Relaxed structures: Zn0.3125Cd0.6875Se/Cd0.5Mg0.5S0.4375Se0.5625 on InP(001)

Each layer is strained to the substrate's lattice, and an alloy is one quasirandom cell.

A superlattice of the two layers (Cd27Mg12S11Se37Zn9), relaxed in r2SCAN:
96
Lattice="8.3226 0 0 0 8.3226 0 0 0 36.0181" pbc="T T T"
Zn 8.284 0.024 0.714
Zn 8.29 4.131 0.705
Cd 4.196 4.199 0.668
Zn 4.199 8.283 0.673
Se 2.089 8.306 1.984
Se 6.231 0.083 2.122
Se 1.979 4.171 2.082
Se 6.341 4.061 2.205
Cd 2.085 2.047 3.624
Zn 6.261 2.051 3.633
Cd 2.056 6.273 3.652
Cd 6.255 6.258 3.693
Se 4.271 2.077 5.106
Se 8.228 2.064 5.117
Se 0.019 6.233 5.3
Se 4.132 6.234 5.268
Cd 0.014 0.051 6.814
Cd 4.136 0.051 6.811
Cd 0.018 4.086 6.826
Cd 4.139 4.1 6.822
Se 6.243 0.005 8.38
Se 6.24 4.153 8.41
Se 2.065 0.113 8.473
Se 2.078 4.032 8.504
Zn 2.055 2.055 9.983
Cd 6.274 2.064 10.006
Cd 2.052 6.248 9.981
Cd 6.277 6.257 9.987
Se 4.053 1.969 11.423
Se 0.113 2.082 11.528
Se 4.172 6.35 11.555
Se 8.317 6.237 11.66
Zn 0.021 0.037 12.948
Zn 4.164 0.042 12.944
Cd 4.177 4.114 12.948
Zn 0.009 4.121 12.959
Se 2.093 0.014 14.294
Se 6.251 0.134 14.317
Se 6.357 4.04 14.436
Se 1.983 4.154 14.39
Cd 6.255 6.289 15.85
Zn 6.268 2.049 15.893
Cd 2.08 6.274 15.931
Cd 2.079 2.055 15.965
Se 4.302 2.06 17.401
Se 8.199 2.098 17.423
Se 8.305 6.221 17.511
Se 4.188 6.264 17.505
Mg 4.242 4.138 18.914
Mg 4.183 0.027 18.981
Mg 8.245 4.144 18.971
Cd 8.311 0.02 19.055
Se 2.099 4.094 20.347
S 2.17 0.051 20.409
S 6.224 4.172 20.352
S 6.157 8.318 20.426
Mg 2.096 2.017 21.853
Cd 6.218 2.103 21.854
Cd 6.176 6.224 21.88
Cd 2.148 6.271 21.88
Se 0.047 2.056 23.377
Se 4.1 2.129 23.419
Se 8.319 6.264 23.424
S 4.166 6.213 23.454
Mg 4.147 4.229 24.874
Cd 4.192 8.291 24.94
Cd 0.027 4.144 25.002
Cd 8.275 0.019 25.062
S 6.192 0.056 26.528
Se 6.145 4.108 26.456
Se 2.191 4.174 26.518
Se 2.116 0.004 26.586
Mg 6.136 2.032 27.974
Mg 2.173 2.11 28.037
Mg 2.173 6.228 28.035
Cd 6.154 6.278 27.976
Se 8.297 2.155 29.368
Se 0.037 6.187 29.427
S 4.173 2.074 29.472
S 4.111 6.258 29.53
Mg 4.203 4.156 30.831
Cd 0.023 0.023 30.927
Mg 4.134 0.018 30.871
Mg 8.261 4.159 30.957
S 6.167 8.318 32.245
S 2.149 0.047 32.34
Se 2.104 4.127 32.34
S 6.199 4.184 32.263
Cd 6.24 2.075 33.716
Mg 2.07 2.011 33.783
Cd 6.189 6.268 33.758
Cd 2.115 6.307 33.867
Se 4.127 1.969 35.273
Se 0.017 2.072 35.328
S 4.197 6.366 35.341
Se 8.269 6.245 35.401
